Relaxed structures from a DFT study of a vacancy of Sn next to interstitial H in SnO (P4/nmm)

They can include metastable forms, forms that only their symmetry keeps from distorting, and reference structures, such as a clean host or a free molecule. Many lattices were held, and may come from another functional. Learned potentials proposed many of the starting structures, and made any amorphous part.

A supercell with the defect (1 H, 60 O and 59 Sn atoms, charge -1), relaxed in r2SCAN:
120
Lattice="-3.8079 -7.6159 9.8774 7.6159 3.8079 9.8774 -7.6159 11.4238 0" pbc="T T T"
Sn -2.882 4.722 1.149
Sn -6.653 8.582 1.149
Sn -0.945 -0.937 3.795
Sn -4.792 2.837 3.794
Sn -0.952 2.844 3.762
Sn -0.974 6.645 3.762
Sn -4.766 6.655 3.792
Sn -4.745 10.483 3.789
O -2.853 -0.93 4.944
O -0.941 0.958 4.948
O 2.868 0.976 4.931
O -2.873 2.832 4.902
O 0.957 2.858 4.918
O -0.97 4.73 4.912
O -6.662 6.675 4.946
O -4.744 8.567 4.934
O -0.975 8.561 4.906
O -6.641 10.489 4.946
O -0.941 -2.83 4.95
O -4.785 0.942 4.966
O -4.775 4.741 4.951
O -2.869 6.634 4.953
O -2.857 10.484 4.963
Sn -2.848 -2.84 6.108
Sn -2.864 0.955 6.101
Sn 0.969 0.965 6.096
Sn -2.862 4.731 6.085
Sn 0.933 4.75 6.089
Sn -6.679 4.76 6.105
Sn -6.653 8.58 6.104
Sn -2.852 8.558 6.093
Sn -2.853 12.397 6.103
Sn -4.812 -0.968 8.701
Sn -0.949 -0.883 8.737
Sn 2.842 2.845 8.743
Sn -8.55 2.876 8.723
Sn -0.95 6.646 8.663
Sn 2.821 6.636 8.716
Sn -8.581 6.739 8.721
Sn -4.745 6.675 8.725
Sn -4.698 10.447 8.71
Sn -0.945 10.49 8.72
Sn -0.955 14.299 8.733
Sn -4.782 2.836 8.751
H -0.958 3.771 9.411
O 1.051 -0.991 9.811
O -2.94 -0.945 9.807
O -4.884 0.892 9.813
O 2.944 0.903 9.804
O -8.561 0.95 9.849
O -8.573 4.804 9.843
O -6.697 6.738 9.849
O 4.771 6.672 9.827
O -0.928 8.556 9.794
O -2.848 -4.715 9.896
O -4.787 -2.861 9.887
O -0.97 -2.781 9.898
O -6.741 -1.025 9.892
O -10.453 2.87 9.871
O -6.682 2.893 9.932
O 4.764 2.894 9.901
O -0.963 4.634 9.864
O -4.814 4.849 9.895
O 2.881 4.825 9.908
O 6.69 4.783 9.874
O -2.774 6.605 9.857
O 0.869 6.589 9.873
O -4.682 8.519 9.903
O 2.786 8.498 9.88
O -2.8 10.443 9.908
O 0.945 10.48 9.899
O -0.95 12.402 9.884
O -0.939 0.768 10.037
O -3.078 2.839 9.991
O 1.147 2.836 9.999
Sn -2.838 -6.633 11.022
Sn -2.875 -2.787 11.022
Sn 0.967 -2.81 11.013
Sn -6.678 0.931 11.023
Sn -2.825 0.972 11.001
Sn 0.936 0.968 11.006
Sn 4.753 0.951 11.027
Sn -2.928 4.683 11.035
Sn -6.693 4.816 11.028
Sn 4.774 4.787 11.029
Sn -2.8 8.52 11.021
Sn 0.914 8.513 11.016
Sn 1.004 4.672 11.052
Sn -0.946 -4.735 13.66
Sn -0.965 -0.96 13.654
Sn 2.879 -0.95 13.655
Sn -0.965 2.828 13.657
Sn -4.778 2.863 13.657
Sn 2.85 2.853 13.666
Sn -4.748 6.679 13.667
Sn -0.949 6.65 13.653
Sn -0.948 10.488 13.668
O 0.96 -4.73 14.818
O -0.962 -2.843 14.845
O -2.893 -0.971 14.812
O 0.966 -0.956 14.789
O 4.783 -0.938 14.838
O -0.978 0.928 14.829
O 2.868 0.954 14.814
O -2.878 2.845 14.813
O 0.939 2.828 14.814
O -0.962 4.728 14.801
O -4.759 4.776 14.823
O -2.839 6.66 14.821
O -4.731 8.573 14.829
O -0.948 8.576 14.797
O 0.928 6.652 14.85
Sn 0.963 -2.84 15.977
Sn -2.886 0.936 15.958
Sn 0.952 0.933 15.964
Sn 0.929 4.737 15.985
Sn -2.855 4.754 15.967
Sn -2.835 8.572 15.975
Sn 2.869 -0.927 18.594
Sn -0.982 2.829 18.607
